Relaxed structures from a DFT study of interstitial F at the coincidence interface of RuAl(110) with N-terminated TiN(111)

They can include metastable forms and reference structures, such as a clean host or a free molecule. Learned potentials proposed many of the starting structures, and made any amorphous part.

A slab (Al78N84Ru78Ti63), relaxed in r2SCAN with the first 68 atoms held:
303
Lattice="-2.9827 8.4365 0 -17.8964 -4.2182 0 0 0 32.23" pbc="T T F"
Ti -1.321 0.802 12.336
Ti -6.276 -0.769 12.412
Ti -9.238 -0.168 12.442
Ti -15.205 1.019 12.412
Ti -4.257 1.421 12.355
Ti -18.213 1.636 12.414
Ti -8.235 4.855 12.425
Ti -11.225 5.445 12.398
Ti -3.301 6.458 12.401
Ti -11.24 -2.417 12.469
Ti -17.233 -1.185 12.519
Ti -12.188 0.432 12.473
Ti -7.21 2.055 12.483
Ti -10.185 2.658 12.524
Ti -13.209 3.204 12.53
Ti -16.2 3.789 12.487
Ti -5.223 4.242 12.515
Ti -19.212 4.401 12.464
Ti -6.272 7.06 12.455
Ti -14.247 -1.791 12.582
Ti -2.273 3.633 12.556
N -3.921 3.05 13.396
N -17.866 3.3 13.392
N -6.909 3.782 13.394
N -1.998 5.39 13.387
N -2.969 8.17 13.4
N -2.942 0.342 13.499
N -0.981 2.365 13.473
N -14.887 2.618 13.476
N -9.933 4.431 13.505
N -4.916 5.973 13.455
N -12.853 -2.908 13.636
N -15.898 -2.361 13.563
N -10.828 -0.698 13.597
N -16.986 0.495 13.564
N -5.899 0.877 13.577
N -8.864 1.602 13.601
N -11.845 2.06 13.577
N -12.892 4.904 13.593
N -7.933 -1.406 13.687
N -13.88 -0.031 13.684
N -7.905 6.545 13.69
Ru -12.301 -0.96 15.003
Ru -15.267 -0.964 15.062
Ru -9.402 -0.799 15.101
Ru -6.415 -0.804 15.058
Al -1.974 1.276 15.077
Ru -9.4 3.31 15.141
Ru -12.399 3.364 15.148
Al -10.833 5.459 15.139
Al -16.813 -3.007 15.232
Ru -18.279 -0.886 15.155
Al -13.861 1.266 15.199
Al -10.934 1.277 15.225
Ru -6.46 3.392 15.242
Ru -6.472 7.604 15.171
Al -13.825 -3.034 15.338
Al -16.813 1.253 15.299
Al -7.927 1.266 15.298
Al -4.974 1.277 15.258
Ru -18.278 3.332 15.291
Ru -3.528 3.348 15.3
Ru -15.349 3.351 15.258
Al -13.794 5.417 15.286
Al -1.943 5.439 15.27
Al -7.901 5.463 15.307
Al -4.966 5.511 15.307
Ru -3.383 7.598 15.253
Ti -3.609 4.833 5.771
N -3.933 3.142 6.38
N -1.953 5.331 6.389
N -4.938 5.944 6.388
N -15.877 -2.298 6.547
N -7.916 -1.284 6.545
N -2.916 0.335 6.524
N -16.889 0.505 6.545
N -5.92 0.954 6.535
N -0.952 2.526 6.523
N -17.893 3.319 6.546
N -6.922 3.732 6.528
N -9.911 4.328 6.545
N -7.9 6.539 6.527
N -2.946 8.147 6.512
N -12.902 -2.905 6.561
N -10.908 -0.691 6.56
N -13.891 -0.092 6.561
N -8.917 1.524 6.553
N -11.901 2.116 6.563
N -14.89 2.719 6.559
N -12.899 4.932 6.558
Ti -14.552 -3.418 7.319
Ti -17.513 -2.801 7.308
Ti -9.573 -1.802 7.302
Ti -12.559 -1.205 7.319
Ti -15.542 -0.596 7.313
Ti -4.597 -0.181 7.271
Ti -18.546 0.008 7.28
Ti -7.58 0.419 7.302
Ti -10.57 1.006 7.324
Ti -13.555 1.608 7.318
Ti -2.609 2.051 7.265
Ti -16.549 2.213 7.3
Ti -5.577 2.661 7.276
Ti -19.552 2.794 7.274
Ti -8.593 3.219 7.313
Ti -11.571 3.818 7.311
Ti -14.555 4.42 7.317
Ti -6.574 5.422 7.273
Ti -9.571 6.032 7.286
Ti -4.586 7.62 7.261
N -17.19 -1.187 8.825
N -6.261 -0.764 8.806
N -9.252 -0.167 8.839
N -1.285 0.832 8.796
N -15.21 1.016 8.845
N -4.269 1.46 8.77
N -18.211 1.621 8.798
N -7.268 2.037 8.829
N -10.242 2.636 8.845
N -16.205 3.838 8.837
N -19.186 4.45 8.812
N -8.262 4.845 8.811
N -11.238 5.447 8.831
N -6.247 7.049 8.768
N -11.239 -2.388 8.851
N -14.212 -1.791 8.852
N -12.232 0.42 8.854
N -13.218 3.234 8.851
N -2.226 3.605 8.854
N -5.338 4.228 8.851
N -3.265 6.502 8.851
Ti -2.959 0.286 9.894
Ti -16.845 0.484 9.949
Ti -5.959 0.904 9.941
Ti -0.968 2.513 9.929
Ti -3.957 3.136 9.881
Ti -17.847 3.294 9.944
Ti -9.911 4.332 9.949
Ti -1.996 5.318 9.869
Ti -4.939 5.91 9.878
Ti -7.954 6.529 9.947
Ti -2.924 8.136 9.894
Ti -12.877 -2.908 9.998
Ti -15.847 -2.308 9.99
Ti -7.934 -1.31 9.963
Ti -10.868 -0.715 9.986
Ti -13.837 -0.124 9.981
Ti -8.908 1.509 9.999
Ti -11.892 2.11 9.991
Ti -14.874 2.701 9.967
Ti -6.934 3.72 9.961
Ti -12.898 4.933 9.97
N -2.62 1.967 11.123
N -19.524 2.784 11.122
N -3.615 4.777 11.119
N -6.597 5.41 11.148
N -4.633 7.589 11.112
N -17.515 -2.852 11.15
N -9.574 -1.839 11.204
N -12.559 -1.253 11.248
N -15.54 -0.671 11.232
N -4.609 -0.249 11.153
N -18.515 -0.066 11.176
N -7.583 0.371 11.21
N -10.568 0.978 11.225
N -13.55 1.545 11.208
N -16.54 2.159 11.17
N -5.595 2.581 11.156
N -8.597 3.194 11.195
N -11.57 3.767 11.203
N -14.531 4.356 11.216
N -17.508 4.991 11.196
N -9.57 6.005 11.165
Ru -12.37 1.201 17.228
Ru -0.471 1.226 17.234
Ru -3.415 1.257 17.25
Ru -9.419 5.465 17.227
Ru -15.367 -2.994 17.287
Al -16.83 -0.89 17.312
Al -13.864 -0.894 17.309
Al -10.889 -0.878 17.329
Al -7.874 -0.87 17.346
Al -4.926 -0.864 17.34
Ru -18.328 1.228 17.276
Ru -15.32 1.199 17.251
Ru -9.406 1.203 17.278
Ru -6.418 1.23 17.291
Al -13.822 3.34 17.315
Al -10.876 3.334 17.274
Al -7.936 3.338 17.343
Al -1.893 3.348 17.334
Ru -3.436 5.447 17.285
Ru -15.323 5.468 17.3
Ru -12.342 5.482 17.254
Ru -6.437 5.46 17.318
Al -4.967 7.562 17.326
Al -19.857 3.336 17.373
Al -16.819 3.338 17.385
Al -4.947 3.351 17.415
Al -16.866 -2.992 19.392
Al -13.862 -2.993 19.412
Ru -18.332 -0.88 19.416
Ru -15.354 -0.884 19.405
Ru -12.373 -0.881 19.414
Ru -9.391 -0.881 19.427
Ru -6.407 -0.875 19.426
Al -16.835 1.232 19.396
Al -13.853 1.228 19.395
Al -10.891 1.226 19.4
Al -7.911 1.228 19.417
Al -4.907 1.237 19.405
Al -1.936 1.232 19.39
Ru -18.34 3.343 19.435
Ru -15.335 3.339 19.418
Ru -12.359 3.335 19.387
Ru -9.407 3.336 19.404
Ru -6.431 3.333 19.446
Ru -3.414 3.338 19.438
Al -13.84 5.445 19.413
Al -10.877 5.45 19.404
Al -7.927 5.447 19.407
Al -4.924 5.445 19.418
Al -1.934 5.452 19.41
Ru -6.414 7.562 19.427
Ru -3.443 7.561 19.426
Ru -15.36 -2.992 21.525
Al -16.843 -0.882 21.523
Al -13.866 -0.885 21.521
Al -10.883 -0.884 21.526
Al -7.901 -0.88 21.53
Al -4.919 -0.877 21.534
Ru -18.333 1.228 21.525
Ru -15.351 1.227 21.522
Ru -12.373 1.224 21.526
Ru -9.397 1.225 21.531
Ru -6.41 1.229 21.534
Ru -3.423 1.233 21.531
Ru -0.445 1.229 21.526
Al -19.836 3.335 21.524
Al -16.839 3.336 21.519
Al -13.851 3.334 21.514
Al -10.887 3.336 21.518
Al -7.918 3.337 21.531
Al -4.919 3.338 21.529
Al -1.927 3.341 21.531
Ru -15.351 5.445 21.528
Ru -12.369 5.445 21.531
Ru -9.395 5.448 21.534
Ru -6.417 5.446 21.532
Ru -3.429 5.446 21.532
Al -4.922 7.556 21.533
Al -16.848 -2.992 23.631
Al -13.864 -2.993 23.628
Ru -18.336 -0.883 23.622
Ru -15.355 -0.885 23.619
Ru -12.375 -0.885 23.621
Ru -9.393 -0.883 23.626
Ru -6.41 -0.88 23.628
Al -16.843 1.226 23.628
Al -13.863 1.225 23.63
Al -10.886 1.225 23.635
Al -7.904 1.227 23.636
Al -4.917 1.228 23.636
Al -1.933 1.228 23.636
Ru -18.336 3.335 23.617
Ru -15.352 3.335 23.615
Ru -12.373 3.335 23.619
Ru -9.397 3.335 23.625
Ru -6.413 3.336 23.624
Ru -3.426 3.337 23.624
Al -13.863 5.444 23.634
Al -10.883 5.445 23.639
Al -7.904 5.446 23.639
Al -4.921 5.446 23.634
Al -1.932 5.445 23.629
Ru -6.41 7.557 23.627
Ru -3.425 7.554 23.623
Ru -15.357 -2.994 25.722
Al -16.845 -0.882 25.707
Al -13.867 -0.883 25.707
Al -10.886 -0.884 25.71
Al -7.902 -0.883 25.713
Al -4.918 -0.886 25.713
Ru -18.336 1.228 25.722
Ru -15.355 1.23 25.723
Ru -12.376 1.225 25.728
Ru -9.394 1.224 25.73
Ru -6.408 1.226 25.728
Ru -3.425 1.226 25.729
Ru -0.441 1.226 25.727
Al -19.829 3.334 25.706
Al -16.846 3.335 25.702
Al -13.865 3.337 25.705
Al -10.887 3.334 25.71
Al -7.903 3.333 25.71
Al -4.917 3.335 25.709
Al -1.932 3.336 25.708
Ru -15.359 5.443 25.724
Ru -12.376 5.445 25.73
Ru -9.394 5.442 25.733
Ru -6.409 5.44 25.73
Ru -3.424 5.443 25.724
Al -4.916 7.551 25.711

A slab (Al78FN84Ru78Ti63), relaxed in r2SCAN with the first 68 atoms held:
304
Lattice="-2.9827 8.4365 0 -17.8964 -4.2182 0 0 0 32.23" pbc="T T F"
Ti -1.321 0.802 12.336
Ti -6.276 -0.769 12.412
Ti -9.238 -0.168 12.442
Ti -15.205 1.019 12.412
Ti -4.257 1.421 12.355
Ti -18.213 1.636 12.414
Ti -8.235 4.855 12.425
Ti -11.225 5.445 12.398
Ti -3.301 6.458 12.401
Ti -11.24 -2.417 12.469
Ti -17.233 -1.185 12.519
Ti -12.188 0.432 12.473
Ti -7.21 2.055 12.483
Ti -10.185 2.658 12.524
Ti -13.209 3.204 12.53
Ti -16.2 3.789 12.487
Ti -5.223 4.242 12.515
Ti -19.212 4.401 12.464
Ti -6.272 7.06 12.455
Ti -14.247 -1.791 12.582
Ti -2.273 3.633 12.556
N -3.921 3.05 13.396
N -17.866 3.3 13.392
N -6.909 3.782 13.394
N -1.998 5.39 13.387
N -2.969 8.17 13.4
N -2.942 0.342 13.499
N -0.981 2.365 13.473
N -14.887 2.618 13.476
N -9.933 4.431 13.505
N -4.916 5.973 13.455
N -12.853 -2.908 13.636
N -15.898 -2.361 13.563
N -10.828 -0.698 13.597
N -16.986 0.495 13.564
N -5.899 0.877 13.577
N -8.864 1.602 13.601
N -11.845 2.06 13.577
N -12.892 4.904 13.593
N -7.933 -1.406 13.687
N -13.88 -0.031 13.684
N -7.905 6.545 13.69
Ru -12.301 -0.96 15.003
Ru -15.267 -0.964 15.062
Ru -9.402 -0.799 15.101
Ru -6.415 -0.804 15.058
Al -1.974 1.276 15.077
Ru -9.4 3.31 15.141
Ru -12.399 3.364 15.148
Al -10.833 5.459 15.139
Al -16.813 -3.007 15.232
Ru -18.279 -0.886 15.155
Al -13.861 1.266 15.199
Al -10.934 1.277 15.225
Ru -6.46 3.392 15.242
Ru -6.472 7.604 15.171
Al -13.825 -3.034 15.338
Al -16.813 1.253 15.299
Al -7.927 1.266 15.298
Al -4.974 1.277 15.258
Ru -18.278 3.332 15.291
Ru -3.528 3.348 15.3
Ru -15.349 3.351 15.258
Al -13.794 5.417 15.286
Al -1.943 5.439 15.27
Al -7.901 5.463 15.307
Al -4.966 5.511 15.307
Ru -3.383 7.598 15.253
F -4.609 7.648 3.879
Ti -4.607 7.654 5.642
N -2.969 0.343 6.38
N -4.932 5.942 6.379
N -2.928 8.16 6.379
N -7.923 -1.29 6.547
N -16.874 0.514 6.546
N -5.925 0.925 6.529
N -0.957 2.527 6.514
N -3.924 3.15 6.533
N -17.872 3.33 6.54
N -6.917 3.756 6.535
N -9.913 4.336 6.547
N -1.95 5.34 6.519
N -7.917 6.547 6.519
N -12.899 -2.899 6.562
N -15.89 -2.3 6.552
N -10.907 -0.686 6.562
N -13.892 -0.091 6.564
N -8.912 1.529 6.556
N -11.899 2.118 6.566
N -14.883 2.723 6.562
N -12.9 4.933 6.56
Ti -17.568 -2.847 7.248
Ti -4.567 -0.189 7.227
Ti -2.605 1.984 7.235
Ti -19.563 2.835 7.231
Ti -3.631 4.882 7.244
Ti -6.547 5.477 7.238
Ti -14.56 -3.409 7.307
Ti -9.577 -1.801 7.3
Ti -12.559 -1.201 7.313
Ti -15.551 -0.606 7.305
Ti -18.527 0.01 7.293
Ti -7.577 0.414 7.293
Ti -10.561 1.013 7.319
Ti -13.555 1.607 7.314
Ti -16.548 2.219 7.293
Ti -5.586 2.635 7.275
Ti -8.567 3.235 7.295
Ti -11.568 3.82 7.307
Ti -14.556 4.424 7.314
Ti -9.576 6.034 7.287
N -17.188 -1.173 8.84
N -6.284 -0.769 8.824
N -9.257 -0.166 8.846
N -1.28 0.886 8.845
N -4.259 1.427 8.779
N -18.17 1.62 8.834
N -7.256 2.042 8.828
N -2.258 3.65 8.823
N -16.201 3.842 8.845
N -5.262 4.275 8.772
N -19.209 4.439 8.793
N -8.273 4.843 8.826
N -11.243 5.445 8.838
N -6.335 7.037 8.848
N -11.24 -2.387 8.858
N -14.216 -1.791 8.858
N -12.233 0.42 8.861
N -15.201 1.017 8.856
N -10.244 2.635 8.854
N -13.217 3.235 8.858
N -3.221 6.409 8.85
Ti -2.924 0.28 9.804
Ti -2.962 8.114 9.814
Ti -16.833 0.496 9.94
Ti -5.956 0.9 9.927
Ti -0.964 2.523 9.918
Ti -3.939 3.113 9.937
Ti -17.843 3.288 9.937
Ti -9.914 4.325 9.944
Ti -1.962 5.318 9.924
Ti -4.978 5.951 9.867
Ti -7.961 6.531 9.937
Ti -12.888 -2.909 9.992
Ti -15.872 -2.312 9.98
Ti -7.94 -1.307 9.962
Ti -10.871 -0.713 9.982
Ti -13.839 -0.127 9.977
Ti -8.911 1.517 9.995
Ti -11.894 2.108 9.994
Ti -14.866 2.705 9.969
Ti -6.927 3.727 9.952
Ti -12.899 4.934 9.968
N -17.519 -2.856 11.137
N -2.619 1.966 11.12
N -5.595 2.586 11.148
N -19.527 2.791 11.122
N -3.612 4.77 11.137
N -6.593 5.406 11.147
N -4.628 7.594 11.093
N -9.578 -1.838 11.205
N -12.561 -1.254 11.248
N -15.539 -0.677 11.232
N -4.619 -0.249 11.159
N -18.507 -0.064 11.192
N -7.58 0.373 11.209
N -10.567 0.978 11.226
N -13.551 1.544 11.21
N -16.537 2.163 11.173
N -8.589 3.196 11.188
N -11.571 3.766 11.206
N -14.532 4.358 11.217
N -17.514 4.993 11.192
N -9.579 6.004 11.17
Ru -12.37 1.198 17.227
Ru -0.471 1.224 17.235
Ru -9.419 5.463 17.227
Ru -15.367 -2.996 17.287
Al -16.83 -0.891 17.311
Al -13.864 -0.896 17.31
Al -10.889 -0.88 17.329
Al -7.874 -0.872 17.345
Al -4.926 -0.866 17.34
Ru -18.328 1.226 17.276
Ru -15.32 1.197 17.25
Ru -9.406 1.201 17.278
Ru -6.418 1.228 17.292
Ru -3.415 1.255 17.25
Al -13.822 3.338 17.314
Al -10.877 3.332 17.274
Al -7.936 3.336 17.343
Al -1.893 3.346 17.334
Ru -3.436 5.446 17.285
Ru -15.323 5.466 17.3
Ru -12.342 5.48 17.254
Ru -6.437 5.458 17.318
Al -4.968 7.56 17.326
Al -19.856 3.333 17.373
Al -16.819 3.336 17.384
Al -4.947 3.349 17.415
Al -16.866 -2.997 19.392
Al -13.862 -2.998 19.412
Ru -18.333 -0.885 19.416
Ru -15.354 -0.888 19.404
Ru -12.373 -0.886 19.414
Ru -9.391 -0.885 19.427
Ru -6.407 -0.88 19.426
Al -16.835 1.227 19.395
Al -13.853 1.223 19.395
Al -10.891 1.221 19.4
Al -7.911 1.223 19.417
Al -4.907 1.232 19.405
Al -1.935 1.228 19.39
Ru -18.34 3.338 19.435
Ru -15.335 3.334 19.417
Ru -12.359 3.331 19.387
Ru -9.407 3.331 19.404
Ru -6.43 3.329 19.446
Ru -3.414 3.334 19.438
Al -13.84 5.441 19.413
Al -10.877 5.445 19.404
Al -7.926 5.443 19.407
Al -4.923 5.44 19.418
Al -1.934 5.448 19.41
Ru -6.414 7.557 19.427
Ru -3.443 7.557 19.426
Ru -15.36 -2.999 21.525
Al -16.843 -0.889 21.523
Al -13.866 -0.891 21.521
Al -10.883 -0.89 21.526
Al -7.9 -0.886 21.53
Al -4.919 -0.884 21.534
Ru -18.333 1.222 21.525
Ru -15.351 1.22 21.522
Ru -12.373 1.217 21.525
Ru -9.397 1.219 21.531
Ru -6.41 1.222 21.534
Ru -3.423 1.226 21.531
Ru -0.445 1.223 21.526
Al -19.836 3.328 21.524
Al -16.839 3.33 21.518
Al -13.85 3.328 21.513
Al -10.886 3.329 21.518
Al -7.918 3.33 21.531
Al -4.919 3.332 21.529
Al -1.927 3.334 21.53
Ru -15.351 5.438 21.528
Ru -12.369 5.439 21.531
Ru -9.395 5.442 21.534
Ru -6.417 5.439 21.532
Ru -3.429 5.44 21.532
Al -4.922 7.549 21.533
Al -16.848 -3 23.631
Al -13.864 -3.001 23.628
Ru -18.336 -0.891 23.622
Ru -15.355 -0.893 23.619
Ru -12.375 -0.893 23.621
Ru -9.392 -0.891 23.625
Ru -6.41 -0.888 23.628
Al -16.843 1.218 23.628
Al -13.863 1.217 23.63
Al -10.885 1.217 23.635
Al -7.904 1.219 23.636
Al -4.917 1.22 23.636
Al -1.933 1.22 23.636
Ru -18.336 3.326 23.617
Ru -15.352 3.326 23.615
Ru -12.373 3.327 23.619
Ru -9.397 3.327 23.624
Ru -6.413 3.328 23.624
Ru -3.426 3.329 23.624
Al -13.863 5.436 23.633
Al -10.883 5.437 23.64
Al -7.904 5.438 23.64
Al -4.921 5.437 23.634
Al -1.932 5.437 23.629
Ru -6.41 7.548 23.627
Ru -3.425 7.546 23.623
Ru -15.356 -3.002 25.723
Al -16.845 -0.891 25.707
Al -13.867 -0.892 25.706
Al -10.886 -0.893 25.71
Al -7.901 -0.892 25.712
Al -4.917 -0.895 25.713
Ru -18.336 1.219 25.722
Ru -15.355 1.221 25.723
Ru -12.376 1.216 25.728
Ru -9.394 1.215 25.73
Ru -6.408 1.217 25.728
Ru -3.425 1.217 25.729
Ru -0.441 1.217 25.727
Al -19.829 3.325 25.705
Al -16.846 3.327 25.702
Al -13.865 3.328 25.704
Al -10.887 3.325 25.709
Al -7.903 3.325 25.71
Al -4.917 3.326 25.709
Al -1.931 3.327 25.708
Ru -15.359 5.435 25.724
Ru -12.376 5.437 25.73
Ru -9.394 5.433 25.733
Ru -6.408 5.431 25.73
Ru -3.424 5.434 25.724
Al -4.916 7.543 25.71
